Relaxed surfaces of In2Hf4B6N2Ti3Pb (P3m1)

Miller indices refer to the conventional cell with roughly a = 3.1 Å, c = 27.8 Å. A slab's termination, or an adsorbate's site, needn't be the most stable one. Unless it was free, the lattice is the bulk crystal's, which may come from another functional.

A (0001) slab (6 B, 4 Hf, 2 In, 2 N, 1 Pb and 3 Ti atoms), relaxed in r2SCAN with the first 11 atoms held:
18
Lattice="3.1445 0 0 -1.5722 2.7232 0 0 0 39.6944" pbc="T T F"
Hf 0 0 13.431
B 1.572 0.908 15.177
B 0 1.815 15.17
Hf 0 0 16.921
B 0 1.815 18.634
B 1.572 0.908 18.663
Hf 0 0 20.379
N 0 1.815 21.79
Ti 1.572 0.908 22.817
In 0 0 25.187
Ti 1.572 0.908 27.567
In 1.572 0.908 7.484
Hf 0 0 10.02
B 1.572 0.908 11.695
B 0 1.815 11.69
N 0 1.815 28.636
Ti 0 0 29.69
Pb 1.572 0.908 32.267

A (10-13) slab (24 B, 16 Hf, 8 In, 8 N, 4 Pb and 12 Ti atoms, net moment 0.1 μB), relaxed in r2SCAN with the first 31 atoms held:
72
Lattice="3.1445 0 0 1.5722 29.0463 0 0 0 27.7623" pbc="T T F"
Hf 3.144 7.499 11.754
B 3.144 1.97 12.025
B 1.572 5.563 12.132
Hf 1.572 0.098 12.423
Ti 1.572 13.412 12.541
Pb 3.144 23.177 12.565
Hf 3.144 10.817 12.726
Ti 1.572 20.525 12.734
B 3.144 5.314 13.005
B 1.572 8.887 13.107
N 3.144 19.244 13.304
Hf 1.572 3.383 13.385
In 3.144 26.228 13.46
B 3.144 1.446 13.764
Ti 1.572 17.97 13.877
B 3.144 8.66 13.986
N 1.572 11.915 13.994
In 3.144 15.431 14.079
Hf 1.572 6.733 14.367
B 1.572 1.204 14.638
B 3.144 4.797 14.746
Hf 1.572 28.378 15.036
Ti 3.144 12.646 15.154
Pb 1.572 22.411 15.179
Hf 1.572 10.051 15.34
Ti 3.144 19.759 15.347
B 1.572 4.548 15.619
B 3.144 8.121 15.72
N 1.572 18.478 15.918
Hf 3.144 2.617 15.999
In 1.572 25.462 16.073
Hf 3.144 12.277 7.638
B 1.572 10.504 7.972
B 3.144 10.144 8.683
N 1.572 13.412 8.771
Hf 1.572 8.24 9.149
B 3.144 6.435 9.577
Pb 1.572 23.873 9.653
Ti 3.144 14.083 9.926
Hf 1.572 11.551 10.172
B 1.572 6.051 10.292
Ti 3.144 21.293 10.362
B 3.144 9.621 10.48
N 1.572 20.006 10.667
Hf 3.144 4.132 10.805
In 1.572 26.86 10.833
B 1.572 2.346 11.255
In 1.572 16.235 11.262
Ti 3.144 18.763 11.296
B 1.572 9.39 11.351
N 3.144 12.672 11.413
B 1.572 0.707 16.409
Ti 3.144 17.189 16.43
B 1.572 7.754 16.508
N 3.144 11.124 16.622
In 1.572 14.676 16.635
Hf 3.144 5.987 16.956
B 3.144 0.45 17.283
B 1.572 4.052 17.442
Ti 1.572 11.984 17.542
Hf 3.144 27.583 17.628
Ti 1.572 18.987 17.915
Pb 3.144 21.557 18.15
B 3.144 3.675 18.165
N 3.144 17.738 18.514
Hf 1.572 1.897 18.607
Ti 1.572 16.467 18.828
In 3.144 24.695 18.927
B 1.572 29.004 19.041
In 3.144 13.912 19.289
B 3.144 28.637 19.767
Hf 1.572 27.023 20.328

A (01-12) slab (24 B, 16 Hf, 8 In, 8 N, 4 Pb and 12 Ti atoms, net moment 0.4 μB), relaxed in r2SCAN with the first 35 atoms held:
72
Lattice="3.1445 0 0 0 28.4008 0 0 0 28.535" pbc="T T F"
Hf 1.572 10.803 11.929
N 0 15.755 11.887
B 0 5.496 12.041
Ti 0 23.864 12.152
B 0 12.658 12.492
Hf 1.572 7.377 12.599
Ti 1.572 16.937 12.581
In 0 1.382 12.845
In 0 19.437 13.017
B 0 9.258 13.156
N 1.572 22.988 13.248
Hf 1.572 4.017 13.255
B 1.572 12.86 13.377
Pb 0 26.663 13.455
B 0 5.831 13.826
Hf 0 14.718 13.939
B 1.572 9.439 14.046
Ti 0 22.121 14.342
Hf 0 11.325 14.602
N 1.572 16.277 14.559
B 1.572 6.018 14.714
Ti 1.572 24.386 14.825
B 1.572 13.18 15.164
Hf 0 7.899 15.271
Ti 0 17.459 15.253
In 1.572 1.904 15.518
In 1.572 19.959 15.69
B 1.572 9.78 15.829
Hf 0 4.539 15.928
N 0 23.511 15.921
B 0 13.382 16.05
Pb 1.572 27.185 16.128
B 1.572 6.353 16.498
Hf 1.572 15.241 16.612
B 0 9.961 16.718
In 0 0.256 7.45
Pb 0 25.355 7.719
Hf 1.572 2.978 7.886
B 0 8.377 8.115
B 0 4.586 8.56
B 1.572 8.458 8.598
B 1.572 4.893 9.331
Hf 0 10.419 9.292
Ti 1.572 23.432 9.682
Hf 0 6.809 9.876
B 1.572 12.147 9.893
In 1.572 0.817 10.128
B 1.572 8.762 10.451
Hf 0 3.43 10.619
B 0 12.444 10.617
N 0 22.437 10.555
Pb 1.572 26.174 10.561
B 1.572 5.277 11.145
B 0 8.938 11.341
Hf 1.572 14.195 11.364
Ti 1.572 21.635 11.701
Ti 1.572 22.597 16.968
N 0 16.725 17.234
B 0 6.626 17.284
Hf 1.572 11.893 17.253
Ti 0 24.901 17.424
Hf 1.572 8.348 17.846
Ti 1.572 17.971 17.892
B 0 13.645 17.965
In 0 20.455 18.297
N 1.572 24.081 18.535
B 1.572 13.998 18.67
Hf 0 15.773 19.233
Ti 0 23.08 19.404
N 1.572 17.233 19.98
Ti 0 18.467 20.331
In 1.572 21.003 20.978

A (01-13) slab (24 B, 16 Hf, 8 In, 8 N, 4 Pb and 12 Ti atoms), relaxed in r2SCAN with the first 38 atoms held:
72
Lattice="3.1445 0 0 -1.5722 29.0463 0 0 0 29.1893" pbc="T T F"
Hf 1.572 7.979 11.929
B 1.572 13.511 12.2
B 0 9.903 12.311
Ti 0 22.821 12.309
Hf 0 15.413 12.588
Ti 1.572 25.12 12.581
In 0 2.032 12.726
Hf 1.572 4.693 12.892
N 1.572 17.022 13.063
B 1.572 10.165 13.181
B 0 6.553 13.293
Hf 0 12.095 13.561
Ti 0 18.263 13.645
Pb 1.572 28.027 13.621
In 1.572 20.792 13.85
N 0 24.35 13.753
B 1.572 13.993 13.95
B 1.572 6.82 14.161
Hf 0 8.745 14.543
B 0 14.277 14.813
B 1.572 10.669 14.925
Ti 1.572 23.587 14.922
Hf 1.572 16.179 15.202
Ti 0 25.886 15.194
In 1.572 2.798 15.34
Hf 0 5.459 15.506
N 0 17.787 15.676
B 0 10.931 15.794
B 1.572 7.319 15.907
Hf 1.572 12.86 16.174
Pb 0 28.793 16.234
Ti 1.572 19.029 16.258
N 1.572 25.116 16.366
In 0 21.558 16.463
B 0 14.759 16.564
B 0 7.586 16.774
Hf 1.572 9.511 17.156
B 1.572 15.042 17.427
In 0 0.436 7.446
Hf 1.572 3.2 7.621
Pb 1.572 26.19 8.024
B 0 4.864 8.147
B 1.572 5.27 8.864
Hf 0 7.231 9.312
B 1.572 9.016 9.752
In 1.572 1.234 10.057
Ti 0 24.459 10.159
Hf 0 3.885 10.296
B 0 9.408 10.468
B 1.572 5.782 10.646
Pb 0 27.278 10.779
Hf 1.572 11.338 10.975
N 1.572 23.541 11.117
B 0 13.15 11.42
B 0 6.067 11.512
Ti 0 24.301 17.491
B 0 11.413 17.655
Hf 0 16.928 17.749
Ti 1.572 26.639 17.732
N 1.572 18.477 18.274
B 1.572 11.816 18.351
Hf 0 13.633 18.767
Ti 0 19.782 18.82
N 0 25.923 18.915
In 1.572 22.292 19.01
B 1.572 15.494 19.288
B 0 15.927 19.947
Ti 1.572 25.008 19.872
Hf 1.572 17.725 20.339
N 0 19.247 20.958
Ti 1.572 20.503 21.209
In 0 23.085 21.628

A (01-14) slab (30 B, 20 Hf, 10 In, 10 N, 5 Pb and 15 Ti atoms, net moment 0.6 μB), relaxed in r2SCAN with the first 54 atoms held:
90
Lattice="3.1445 0 0 0 29.9265 0 0 0 31.0951" pbc="T T F"
Ti 0 22.647 11.791
B 1.572 3.564 12.426
B 0 11.048 12.425
Hf 0 5.514 12.639
Hf 1.572 12.977 12.646
Pb 0 25.634 12.573
B 1.572 7.464 12.851
N 0 14.621 12.978
N 1.572 21.982 13.025
Ti 1.572 15.909 13.45
In 0 18.446 13.433
B 0 7.801 13.694
Hf 0 2.325 13.885
Hf 1.572 9.756 13.905
In 1.572 29.586 13.952
B 1.572 4.212 14.122
B 0 11.682 14.127
Ti 0 21.324 14.257
Ti 1.572 23.638 14.327
B 0 4.555 14.963
B 1.572 12.039 14.962
Pb 1.572 26.625 15.109
Hf 1.572 6.505 15.175
Hf 0 13.968 15.182
B 0 8.455 15.388
N 1.572 15.612 15.514
N 0 22.973 15.562
Ti 0 16.9 15.986
In 1.572 19.437 15.969
B 1.572 8.792 16.231
Hf 1.572 3.316 16.421
Hf 0 10.748 16.441
In 0 0.651 16.488
B 0 5.203 16.658
B 1.572 12.673 16.663
Ti 1.572 22.315 16.793
Ti 0 24.629 16.864
B 1.572 5.546 17.499
B 0 13.031 17.498
Pb 0 27.616 17.646
Hf 0 7.496 17.711
Hf 1.572 14.959 17.719
B 1.572 9.447 17.924
N 0 16.603 18.051
N 1.572 23.964 18.098
Ti 1.572 17.891 18.522
In 0 20.428 18.505
B 0 9.783 18.767
In 1.572 1.642 19.025
Hf 0 4.308 18.958
Hf 1.572 11.739 18.977
B 1.572 6.195 19.195
B 0 13.664 19.199
Ti 0 23.306 19.33
Pb 0 22.524 7.063
Hf 0 0.483 8.717
In 1.572 27.725 8.777
B 1.572 2.144 9.152
Ti 1.572 21.609 9.492
Pb 1.572 24.537 9.64
B 0 2.584 9.851
Hf 1.572 4.555 10.105
B 0 6.358 10.385
N 0 20.88 10.586
B 1.572 6.812 11.074
In 0 28.55 11.345
Hf 1.572 1.292 11.354
Hf 0 8.778 11.393
B 0 3.221 11.571
B 1.572 10.616 11.675
Ti 1.572 20.324 11.832
Ti 1.572 25.625 19.33
B 0 6.62 19.928
B 1.572 14.012 20.05
Hf 1.572 8.478 20.221
Hf 0 15.939 20.198
B 0 10.425 20.574
N 1.572 17.516 20.591
N 0 25.032 20.587
Ti 0 18.863 21.017
In 1.572 21.396 20.98
B 1.572 10.893 21.237
Hf 0 12.737 21.502
Ti 1.572 24.199 21.619
B 1.572 14.629 21.853
B 0 15.11 22.47
Hf 1.572 16.945 22.71
N 0 18.518 23.192
Ti 1.572 19.794 23.327
In 0 22.406 23.523

A (10-14) slab (30 B, 20 Hf, 10 In, 10 N, 5 Pb and 15 Ti atoms, net moment 0.1 μB), relaxed in r2SCAN with the first 45 atoms held:
90
Lattice="3.1445 0 0 0 29.9265 0 0 0 29.7578" pbc="T T F"
In 1.572 15.472 11.786
Ti 0 18.02 11.807
In 1.572 26.282 12.112
B 0 4.497 12.37
Hf 1.572 2.54 12.58
Hf 0 10.003 12.573
Ti 1.572 12.605 12.615
B 0 0.578 12.788
B 1.572 8.048 12.783
Ti 1.572 19.673 13.428
Pb 0 22.33 13.491
B 1.572 0.26 13.638
B 0 7.744 13.639
Hf 1.572 5.792 13.851
N 1.572 10.987 13.932
N 0 18.347 13.884
Hf 0 28.287 13.87
B 0 3.83 14.059
In 0 14.481 14.323
Ti 1.572 17.029 14.344
In 0 25.291 14.649
B 1.572 3.506 14.907
Hf 0 1.549 15.116
Hf 1.572 9.012 15.109
Ti 0 11.613 15.151
B 0 7.057 15.319
B 1.572 29.513 15.324
Ti 0 18.682 15.964
Pb 1.572 21.339 16.028
B 1.572 6.753 16.175
B 0 29.195 16.174
Hf 0 4.8 16.387
N 1.572 17.356 16.421
Hf 1.572 27.296 16.407
N 0 9.996 16.468
B 1.572 2.839 16.595
In 1.572 13.49 16.859
Ti 0 16.038 16.88
In 1.572 24.3 17.185
B 0 2.515 17.443
Hf 0 8.021 17.646
Hf 1.572 0.558 17.653
Ti 1.572 10.622 17.688
B 1.572 6.065 17.856
B 0 28.522 17.861
Hf 0 11.932 7.656
B 1.572 10.126 7.819
B 0 9.701 8.492
Hf 1.572 7.765 8.798
N 1.572 12.959 8.889
B 0 5.93 9.065
B 1.572 5.492 9.735
Hf 0 3.562 10.062
Hf 1.572 10.964 10.101
Ti 0 13.512 10.105
B 0 9.007 10.238
B 1.572 1.723 10.32
Pb 1.572 23.305 10.625
B 0 1.269 10.976
B 1.572 8.706 11.087
Ti 0 20.634 11.126
Hf 0 6.785 11.35
N 1.572 19.316 11.311
Hf 1.572 29.382 11.344
N 0 11.957 11.432
B 1.572 4.824 11.511
Ti 1.572 17.785 18.479
B 0 5.629 18.612
B 1.572 28.206 18.731
Hf 1.572 3.821 18.903
N 0 16.443 18.912
Pb 0 20.329 18.852
Hf 0 26.283 18.924
N 1.572 8.985 19.012
B 0 1.852 19.221
In 0 12.539 19.325
Ti 1.572 15.084 19.312
In 0 23.343 19.79
B 1.572 1.411 19.91
Ti 0 9.776 20.002
Hf 0 29.517 20.19
B 1.572 27.544 20.457
Ti 0 16.752 20.949
B 0 27.104 21.15
N 1.572 15.449 21.434
Hf 1.572 25.417 21.543
Ti 0 14.161 21.636
Pb 1.572 19.198 21.649
In 1.572 11.566 21.895
In 1.572 22.304 22.369

A (10-11) slab (24 B, 16 Hf, 8 In, 8 N, 4 Pb and 12 Ti atoms, net moment 0.1 μB), relaxed in r2SCAN with the first 29 atoms held:
72
Lattice="3.1445 0 0 1.5722 28.0064 0 0 0 27.1394" pbc="T T F"
B 1.572 3.72 11.509
Ti 1.572 21.817 11.453
N 3.144 13.858 11.587
B 1.572 7.188 11.847
Hf 3.144 1.955 12.248
B 1.572 10.658 12.186
N 3.144 20.664 12.252
Hf 3.144 5.362 12.581
Ti 1.572 14.793 12.59
Hf 3.144 8.837 12.921
Ti 1.572 19.52 13.052
B 1.572 3.53 13.314
Hf 3.144 12.278 13.257
Pb 1.572 24.125 13.502
B 1.572 7.005 13.654
In 3.144 17.063 13.724
In 1.572 27.29 13.811
B 1.572 10.453 13.991
B 3.144 3.455 14.219
Ti 3.144 21.552 14.163
N 1.572 13.593 14.297
B 3.144 6.924 14.558
B 3.144 10.394 14.897
Hf 1.572 1.69 14.959
N 1.572 20.399 14.962
Hf 1.572 5.098 15.291
Ti 3.144 14.528 15.301
Hf 1.572 8.572 15.631
Ti 3.144 19.256 15.763
Hf 3.144 9.331 7.593
Pb 1.572 24.538 7.677
Hf 3.144 12.774 7.963
B 1.572 7.66 8.304
In 1.572 27.777 8.353
B 1.572 10.958 8.595
N 1.572 14.069 8.856
Ti 3.144 22.133 8.959
B 3.144 7.431 9.06
B 3.144 10.885 9.489
N 1.572 20.933 9.505
Hf 1.572 2.196 9.574
Hf 1.572 5.684 9.899
Ti 3.144 14.952 9.866
Hf 1.572 9.113 10.251
Ti 3.144 19.827 10.363
B 3.144 3.813 10.598
Hf 1.572 12.499 10.567
Pb 3.144 24.492 10.632
In 1.572 17.321 10.777
B 3.144 7.279 10.95
In 3.144 27.533 11.098
B 3.144 10.722 11.311
B 3.144 3.296 16.042
Hf 1.572 12.091 16.026
B 3.144 6.754 16.404
In 1.572 16.821 16.38
Pb 3.144 23.829 16.539
In 3.144 26.949 16.64
B 3.144 10.194 16.803
Ti 1.572 21.297 16.834
B 1.572 3.217 16.94
N 3.144 13.362 17.051
B 1.572 6.58 17.2
B 1.572 10.138 17.31
Hf 3.144 1.43 17.664
N 3.144 20.198 17.678
Ti 1.572 14.389 17.804
Hf 3.144 4.93 17.979
Ti 1.572 19.003 18.221
B 1.572 3.045 18.811
In 3.144 16.592 19.145
B 3.144 2.987 19.319

A (01-11) slab (24 B, 16 Hf, 8 In, 8 N, 4 Pb and 12 Ti atoms, net moment 0.6 μB), relaxed in r2SCAN with the first 40 atoms held:
72
Lattice="3.1445 0 0 -1.5722 28.0064 0 0 0 29.3842" pbc="T T F"
Hf 0 9.896 11.847
In 1.572 0.431 11.859
Hf 0 6.422 12.186
Pb 0 25.273 12.169
N 1.572 14.829 12.277
Hf 0 3.014 12.519
B 1.572 11.689 12.584
Ti 0 20.668 12.619
B 1.572 8.241 12.921
Ti 0 15.94 13.08
B 1.572 4.766 13.26
Ti 1.572 22.876 13.315
B 0 11.806 13.484
B 0 8.336 13.823
In 1.572 18.387 13.753
B 0 4.867 14.162
Hf 1.572 13.602 14.221
N 0 21.9 14.322
In 0 0.695 14.57
Hf 1.572 10.161 14.557
Hf 1.572 6.686 14.896
Pb 1.572 25.538 14.879
N 0 15.094 14.987
Hf 1.572 3.279 15.229
B 0 11.953 15.294
Ti 1.572 20.933 15.329
B 0 8.506 15.631
Ti 1.572 16.205 15.791
B 0 5.031 15.97
Ti 0 23.141 16.025
B 1.572 12.07 16.195
B 1.572 8.601 16.534
In 0 18.651 16.464
B 1.572 5.132 16.872
Hf 0 13.867 16.931
N 1.572 22.165 17.033
In 1.572 0.96 17.28
Hf 0 10.425 17.267
Hf 0 6.951 17.607
Pb 0 25.802 17.589
B 1.572 7.805 7.829
B 0 7.836 8.327
In 0 0.088 9.135
Hf 1.572 9.726 9.178
Pb 1.572 24.834 9.196
Hf 1.572 6.183 9.521
Hf 1.572 2.705 9.845
B 0 11.415 9.937
B 0 8.012 10.193
B 0 4.488 10.532
B 1.572 11.643 10.681
Ti 0 22.691 10.831
B 1.572 8.09 11.1
B 1.572 4.587 11.427
Hf 0 13.32 11.6
N 1.572 21.597 11.587
N 1.572 15.279 17.695
Hf 0 3.548 17.94
Ti 0 21.155 17.987
B 1.572 12.134 18.122
Ti 0 16.462 18.466
B 1.572 5.321 18.75
Ti 1.572 23.403 18.662
B 0 12.425 18.859
In 1.572 18.893 19.107
B 0 5.368 19.283
Hf 1.572 14.137 19.591
N 0 22.478 19.692
N 0 15.52 20.47
Ti 1.572 21.402 20.46
Ti 1.572 16.716 20.941
In 0 19.18 21.827

A (10-10) slab (24 B, 16 Hf, 8 In, 8 N, 4 Pb and 12 Ti atoms, net moment 0.6 μB), relaxed in r2SCAN with the first 29 atoms held:
72
Lattice="3.1445 0 0 0 27.8737 0 0 0 27.7082" pbc="T T F"
Hf 0 2.496 12.039
Hf 0 5.92 12.039
Hf 0 9.411 12.039
Hf 0 12.868 12.039
In 0 17.676 12.039
Ti 0 22.187 12.039
B 1.572 4.168 12.946
B 1.572 7.659 12.946
B 1.572 11.123 12.946
N 1.572 14.279 12.946
N 1.572 21.117 12.946
B 0 4.181 13.854
B 0 7.666 13.854
B 0 11.152 13.854
Ti 0 15.307 13.854
Ti 0 20.057 13.854
Pb 0 24.684 13.854
In 0 27.863 13.854
Hf 1.572 2.496 14.762
Hf 1.572 5.92 14.762
Hf 1.572 9.411 14.762
Hf 1.572 12.868 14.762
In 1.572 17.676 14.762
Ti 1.572 22.187 14.762
B 0 4.168 15.67
B 0 7.659 15.67
B 0 11.123 15.67
N 0 14.279 15.67
N 0 21.117 15.67
B 1.572 7.672 7.806
Pb 0 24.508 8.019
B 0 7.669 8.341
In 0 27.801 8.359
Hf 1.572 2.447 9.346
Hf 1.572 9.418 9.349
Hf 1.572 5.926 9.351
Hf 1.572 12.932 9.437
Ti 1.572 22.233 9.536
B 0 4.157 10.211
B 0 7.67 10.212
B 0 11.154 10.221
N 0 14.3 10.224
N 0 21.088 10.197
Pb 1.572 24.759 10.96
B 1.572 4.163 11.109
B 1.572 7.667 11.113
B 1.572 11.161 11.121
In 1.572 27.837 11.127
Ti 1.572 15.262 11.159
Ti 1.572 20.084 11.167
Ti 1.572 15.345 16.513
Ti 1.572 20.03 16.521
B 1.572 4.173 16.573
B 1.572 7.658 16.568
B 1.572 11.148 16.584
In 1.572 27.789 16.703
Pb 1.572 24.672 16.908
Hf 0 5.917 17.439
Hf 0 9.398 17.417
In 0 17.694 17.42
Ti 0 22.179 17.434
Hf 0 2.486 17.478
Hf 0 12.924 17.532
B 1.572 4.189 18.448
N 1.572 14.319 18.394
N 1.572 21.154 18.359
B 1.572 11.081 18.477
B 0 4.188 18.978
B 0 11.086 18.997
Ti 0 15.408 19.044
Ti 0 20.026 19.024
In 1.572 17.724 20.187
